Relaxed crystal structures

IrZn16Ge8Si8As31 (P1), relaxed in r2SCANh:
{"group": "P1", "cell": {"a": 11.248, "b": 11.268, "c": 11.022, "alpha": 89.94, "beta": 90.02, "gamma": 89.99}, "sites": [["Ir", "1a", 0.1213, 0.1219, 0.1282], ["Zn", "1a", -0.0025, -0.0071, -0.0035], ["Zn", "1a", 0.4993, -0.001, -0.0003], ["Zn", "1a", 0.0016, 0.5, -0.0018], ["Zn", "1a", 0.4989, 0.4981, 0], ["Zn", "1a", 0.2519, 0.249, 0.5008], ["Zn", "1a", 0.7509, 0.2496, 0.499], ["Zn", "1a", 0.2503, 0.7497, 0.499], ["Zn", "1a", 0.75, 0.7504, 0.5004], ["Zn", "1a", -0.003, 0.2566, 0.2542], ["Zn", "1a", 0.4993, 0.2506, 0.2507], ["Zn", "1a", 0.0017, 0.7495, 0.2523], ["Zn", "1a", 0.4982, 0.7522, 0.2498], ["Zn", "1a", 0.2518, 0.0007, 0.7494], ["Zn", "1a", 0.7507, 0.0003, 0.7512], ["Zn", "1a", 0.2505, 0.5001, 0.7512], ["Zn", "1a", 0.75, 0.4995, 0.7496], ["Ge", "1a", 0.2443, 0.2416, 0.0062], ["Ge", "1a", 0.7496, 0.2502, 0.0012], ["Ge", "1a", 0.2512, 0.7504, 0.0013], ["Ge", "1a", 0.7493, 0.7485, -0.0005], ["Ge", "1a", 0.0016, -0.0013, 0.5], ["Ge", "1a", 0.4992, 0.0002, 0.499], ["Ge", "1a", -0.0002, 0.4994, 0.5005], ["Ge", "1a", 0.5002, 0.5001, 0.5001], ["Si", "1a", 0.2425, 0.0088, 0.2436], ["Si", "1a", 0.7496, -0.0004, 0.2489], ["Si", "1a", 0.2509, 0.4994, 0.2487], ["Si", "1a", 0.749, 0.5013, 0.2506], ["Si", "1a", 0.0016, 0.2507, 0.7507], ["Si", "1a", 0.4996, 0.2498, 0.7508], ["Si", "1a", -0.0001, 0.75, 0.7496], ["Si", "1a", 0.5002, 0.7499, 0.75], ["As", "1a", 0.6281, 0.122, 0.1275], ["As", "1a", 0.129, 0.6221, 0.1274], ["As", "1a", 0.6268, 0.6223, 0.1276], ["As", "1a", 0.3689, 0.375, 0.1266], ["As", "1a", 0.8702, 0.3804, 0.1265], ["As", "1a", 0.3679, 0.8815, 0.1283], ["As", "1a", 0.8705, 0.8753, 0.1289], ["As", "1a", 0.3791, 0.3726, 0.6281], ["As", "1a", 0.8789, 0.3711, 0.6277], ["As", "1a", 0.379, 0.8716, 0.6268], ["As", "1a", 0.8789, 0.8728, 0.6277], ["As", "1a", 0.1213, 0.1278, 0.6276], ["As", "1a", 0.621, 0.1278, 0.6274], ["As", "1a", 0.1212, 0.6277, 0.6274], ["As", "1a", 0.6212, 0.6279, 0.6275], ["As", "1a", 0.1239, 0.3692, 0.8741], ["As", "1a", 0.6225, 0.3708, 0.8727], ["As", "1a", 0.1244, 0.8702, 0.8714], ["As", "1a", 0.6223, 0.871, 0.8726], ["As", "1a", 0.3774, 0.1287, 0.8738], ["As", "1a", 0.8795, 0.1305, 0.8748], ["As", "1a", 0.3782, 0.6292, 0.8731], ["As", "1a", 0.8781, 0.6285, 0.8721], ["As", "1a", 0.3711, 0.1214, 0.371], ["As", "1a", 0.8738, 0.1188, 0.3709], ["As", "1a", 0.3722, 0.6207, 0.3719], ["As", "1a", 0.8722, 0.6212, 0.3732], ["As", "1a", 0.1302, 0.3792, 0.3737], ["As", "1a", 0.628, 0.3789, 0.3726], ["As", "1a", 0.1293, 0.8807, 0.3712], ["As", "1a", 0.6279, 0.8792, 0.3724]]}

Zn16TlGe8Si8As31 (P1), relaxed in r2SCANh:
{"group": "P1", "cell": {"a": 11.331, "b": 11.287, "c": 11.07, "alpha": 90.64, "beta": 90.24, "gamma": 90.31}, "sites": [["Tl", "1a", 0.1155, 0.1302, 0.1416], ["Zn", "1a", -0.029, -0.0129, -0.0171], ["Zn", "1a", 0.4974, 0.0005, -0.0009], ["Zn", "1a", 0.0027, 0.4992, -0.0036], ["Zn", "1a", 0.4973, 0.5006, -0.0012], ["Zn", "1a", 0.2502, 0.2471, 0.497], ["Zn", "1a", 0.7459, 0.2523, 0.5017], ["Zn", "1a", 0.2509, 0.7459, 0.5051], ["Zn", "1a", 0.7503, 0.7495, 0.5009], ["Zn", "1a", -0.031, 0.2594, 0.2591], ["Zn", "1a", 0.4954, 0.2491, 0.2485], ["Zn", "1a", 0.0027, 0.7478, 0.2532], ["Zn", "1a", 0.4984, 0.7457, 0.2522], ["Zn", "1a", 0.2529, 0.0025, 0.7496], ["Zn", "1a", 0.7497, -0.0003, 0.7494], ["Zn", "1a", 0.2513, 0.5015, 0.7446], ["Zn", "1a", 0.7506, 0.5014, 0.7494], ["Ge", "1a", 0.2484, 0.248, -0.0098], ["Ge", "1a", 0.7454, 0.2525, 0.0001], ["Ge", "1a", 0.2512, 0.7495, 0.0021], ["Ge", "1a", 0.7482, 0.7487, 0.0007], ["Ge", "1a", 0.002, -0.0023, 0.5], ["Ge", "1a", 0.5016, -0.0006, 0.5023], ["Ge", "1a", -0.0004, 0.499, 0.4982], ["Ge", "1a", 0.4998, 0.499, 0.4988], ["Si", "1a", 0.2542, -0.0111, 0.2546], ["Si", "1a", 0.746, -0.0003, 0.2521], ["Si", "1a", 0.2499, 0.4965, 0.2465], ["Si", "1a", 0.7453, 0.5027, 0.2489], ["Si", "1a", 0.0024, 0.2542, 0.747], ["Si", "1a", 0.5019, 0.2505, 0.7467], ["Si", "1a", 0.0001, 0.7522, 0.7517], ["Si", "1a", 0.5009, 0.7501, 0.7508], ["As", "1a", 0.6282, 0.1221, 0.1278], ["As", "1a", 0.1296, 0.6212, 0.1273], ["As", "1a", 0.6263, 0.623, 0.1274], ["As", "1a", 0.37, 0.3766, 0.1231], ["As", "1a", 0.865, 0.3855, 0.1242], ["As", "1a", 0.3766, 0.8729, 0.129], ["As", "1a", 0.869, 0.8754, 0.1334], ["As", "1a", 0.3801, 0.3712, 0.6246], ["As", "1a", 0.8789, 0.3734, 0.6261], ["As", "1a", 0.381, 0.8714, 0.6291], ["As", "1a", 0.8803, 0.8727, 0.6285], ["As", "1a", 0.1214, 0.128, 0.6274], ["As", "1a", 0.6235, 0.1285, 0.6284], ["As", "1a", 0.1196, 0.6284, 0.6291], ["As", "1a", 0.6209, 0.6278, 0.6275], ["As", "1a", 0.1261, 0.3758, 0.866], ["As", "1a", 0.6215, 0.3737, 0.871], ["As", "1a", 0.1249, 0.8757, 0.8767], ["As", "1a", 0.6234, 0.8718, 0.8738], ["As", "1a", 0.3826, 0.1325, 0.8684], ["As", "1a", 0.8754, 0.1373, 0.8692], ["As", "1a", 0.3772, 0.6301, 0.8709], ["As", "1a", 0.879, 0.6308, 0.8734], ["As", "1a", 0.3741, 0.116, 0.3737], ["As", "1a", 0.8651, 0.117, 0.3809], ["As", "1a", 0.3701, 0.6178, 0.3738], ["As", "1a", 0.8716, 0.6203, 0.3724], ["As", "1a", 0.1261, 0.3742, 0.3677], ["As", "1a", 0.6264, 0.3787, 0.3703], ["As", "1a", 0.1314, 0.8719, 0.3791], ["As", "1a", 0.6266, 0.8768, 0.374]]}
